Relaxed structures: P3121 Te(10-10) on Fm-3m CaO(100)

3 cells of Te(10-10) on 7 of CaO(100), with [1-213] along [01-3]; the film is strained by +5.0% and −3.9% in the plane and +0.7% along its normal. The learned potential PET-MAD placed the film on the substrate, for up to three pairs of terminations. DFT then relaxed up to 6 Å on each side of the interface, with the rest of the substrate held and the rest of the film rigid, and the same atoms of each slab alone.

The interface (Ca56O56Te54), relaxed in r2SCAN+rVV10:
166
Lattice="3.3892 6.7783 0 -10.1675 3.3892 0 0 0 56" pbc="T T F"
Ca -1.694 1.692 7.358
O -6.779 3.386 7.389
O -3.39 3.386 7.389
O -0.001 3.386 7.389
Ca -8.472 5.081 7.358
Ca -5.083 5.081 7.358
Ca -1.694 5.081 7.358
Ca 1.696 5.081 7.358
O -6.779 6.775 7.389
O -3.39 6.775 7.389
O -0.001 6.775 7.389
O 3.389 6.775 7.389
Ca -5.083 8.47 7.358
Ca -1.694 8.47 7.358
O -5.085 1.694 9.734
O -1.695 1.694 9.734
Ca -6.778 3.388 9.724
Ca -3.389 3.388 9.724
Ca 0.001 3.388 9.724
O -8.474 5.084 9.734
O -5.085 5.084 9.734
O -1.695 5.084 9.734
O 1.694 5.084 9.734
Ca -6.778 6.777 9.724
Ca -3.389 6.777 9.724
Ca 0.001 6.777 9.724
Ca 3.39 6.777 9.724
O -5.085 8.473 9.734
O 0 0 12.115
Ca -5.084 1.695 12.115
Ca -1.695 1.695 12.115
O -6.778 3.389 12.115
O -3.389 3.389 12.115
O 0 3.389 12.115
Ca -8.473 5.084 12.115
Ca -5.084 5.084 12.115
Ca -1.695 5.084 12.115
Ca 1.695 5.084 12.115
O -6.778 6.778 12.115
O -3.389 6.778 12.115
O 0 6.778 12.115
Ca -5.084 8.473 12.115
Ca 0 0 14.512
O -5.084 1.695 14.512
O -1.695 1.695 14.512
Ca -6.778 3.389 14.512
Ca -3.389 3.389 14.512
Ca 0 3.389 14.512
O -8.473 5.084 14.512
O -5.084 5.084 14.512
O -1.695 5.084 14.512
O 1.695 5.084 14.512
Ca -6.778 6.778 14.512
Ca -3.389 6.778 14.512
Ca 0 6.778 14.512
O -5.084 8.473 14.512
O 0 0 16.908
Ca -5.084 1.695 16.908
Ca -1.695 1.695 16.908
O -6.778 3.389 16.908
O -3.389 3.389 16.908
O 0 3.389 16.908
Ca -8.473 5.084 16.908
Ca -5.084 5.084 16.908
Ca -1.695 5.084 16.908
Ca 1.695 5.084 16.908
O -6.778 6.778 16.908
O -3.389 6.778 16.908
O 0 6.778 16.908
Ca -5.084 8.473 16.908
Ca 0 0 19.305
O -5.084 1.695 19.305
O -1.695 1.695 19.305
Ca -6.778 3.389 19.305
Ca -3.389 3.389 19.305
Ca 0 3.389 19.305
O -8.473 5.084 19.305
O -5.084 5.084 19.305
O -1.695 5.084 19.305
O 1.695 5.084 19.305
Ca -6.778 6.778 19.305
Ca -3.389 6.778 19.305
Ca 0 6.778 19.305
O -5.084 8.473 19.305
O 0.001 0.006 21.702
Ca -1.693 1.694 21.708
O -6.761 3.382 21.706
O -3.397 3.375 21.728
O -0.001 3.395 21.69
Ca -8.484 5.092 21.672
Ca -5.075 5.084 21.688
Ca -1.691 5.092 21.703
Ca 1.701 5.094 21.681
O -6.776 6.781 21.681
O -3.372 6.79 21.722
O -0.009 6.793 21.725
Ca -5.079 8.475 21.686
Ca -1.689 8.467 21.703
O -1.686 1.686 24.042
Ca -6.851 3.468 24.034
O -8.47 5.098 23.987
O -5.094 5.076 23.99
O -1.698 5.097 24.017
O 1.708 5.086 23.993
Ca -6.773 6.798 24.026
O -5.058 8.489 23.981
Ca -3.332 3.44 24.104
Ca 0.035 3.394 24.053
Ca -3.446 6.746 24.123
Ca 0.054 6.716 24.12
Ca -6.764 10.161 24.098
O -1.675 8.43 24.2
Te -5.216 2.078 26.472
Te -1.03 2.947 27.09
Te -6.899 7.497 27.235
Te 0.102 7.204 27.756
Te -4.608 6.052 27.968
Te -8.945 4.861 28.069
Te -5.827 3.695 28.936
Te -1.329 5.024 28.898
Te -7.076 9.496 29.184
Te -3.205 2.62 30.85
Te 1.306 3.701 30.907
Te -4.302 8.238 30.852
Te -0.95 1.175 31.895
Te -6.598 5.694 31.895
Te -2.079 6.824 31.895
Te -7.96 3.41 32.895
Te -3.442 4.54 32.895
Te 1.077 5.67 32.895
Te -5.373 2.08 34.7
Te -0.854 3.21 34.7
Te -6.502 7.729 34.7
Te -8.858 5.13 35.79
Te -4.339 6.259 35.79
Te 0.18 7.389 35.79
Te -5.701 3.975 36.791
Te -1.182 5.105 36.791
Te -6.831 9.624 36.791
Te -3.113 2.645 38.596
Te 1.406 3.775 38.596
Te -4.243 8.294 38.596
Te -0.95 1.175 39.686
Te -6.598 5.694 39.686
Te -2.079 6.824 39.686
Te -7.96 3.41 40.686
Te -3.442 4.54 40.686
Te 1.077 5.67 40.686
Te -5.373 2.08 42.492
Te -0.854 3.21 42.492
Te -6.502 7.729 42.492
Te -8.858 5.13 43.581
Te -4.339 6.259 43.581
Te 0.18 7.389 43.581
Te -5.645 3.972 44.585
Te -1.126 5.101 44.585
Te -6.774 9.62 44.585
Te -2.879 2.649 46.471
Te 1.64 3.779 46.471
Te -4.009 8.298 46.471
Te -0.695 1.202 47.583
Te -6.343 5.721 47.583
Te -1.824 6.851 47.583
Te -7.55 3.429 48.529
Te -3.031 4.559 48.529
Te 1.488 5.689 48.529

The strained slab of P3121 Te(10-10) alone (Te54), relaxed in r2SCAN+rVV10:
54
Lattice="3.3892 6.7783 0 -10.1675 3.3892 0 0 0 35.84" pbc="T T F"
Te -5.5 1.991 7.197
Te -0.981 3.12 7.197
Te -6.63 7.639 7.197
Te -8.978 5.029 8.142
Te -4.459 6.159 8.142
Te 0.06 7.289 8.141
Te -5.802 3.888 9.205
Te -1.283 5.018 9.205
Te -6.932 9.537 9.205
Te -3.088 2.585 11.063
Te 1.431 3.715 11.063
Te -4.218 8.234 11.063
Te -0.851 1.156 12.094
Te -6.5 5.675 12.094
Te -1.981 6.805 12.094
Te -7.862 3.391 13.095
Te -3.343 4.521 13.095
Te 1.176 5.651 13.095
Te -5.274 2.061 14.9
Te -0.755 3.191 14.9
Te -6.404 7.709 14.9
Te -8.759 5.11 15.99
Te -4.24 6.24 15.99
Te 0.279 7.37 15.99
Te -5.602 3.956 16.991
Te -1.083 5.086 16.991
Te -6.732 9.604 16.991
Te -3.014 2.626 18.796
Te 1.505 3.755 18.796
Te -4.144 8.274 18.796
Te -0.851 1.156 19.885
Te -6.5 5.675 19.885
Te -1.981 6.805 19.885
Te -7.862 3.391 20.886
Te -3.343 4.521 20.886
Te 1.176 5.651 20.886
Te -5.274 2.061 22.691
Te -0.755 3.191 22.691
Te -6.404 7.709 22.691
Te -8.759 5.11 23.781
Te -4.24 6.24 23.781
Te 0.279 7.37 23.781
Te -5.546 3.952 24.784
Te -1.027 5.082 24.784
Te -6.676 9.601 24.784
Te -2.78 2.63 26.671
Te 1.739 3.76 26.671
Te -3.91 8.278 26.671
Te -0.596 1.183 27.782
Te -6.245 5.702 27.782
Te -1.726 6.831 27.782
Te -7.451 3.41 28.729
Te -2.932 4.54 28.729
Te 1.587 5.669 28.729
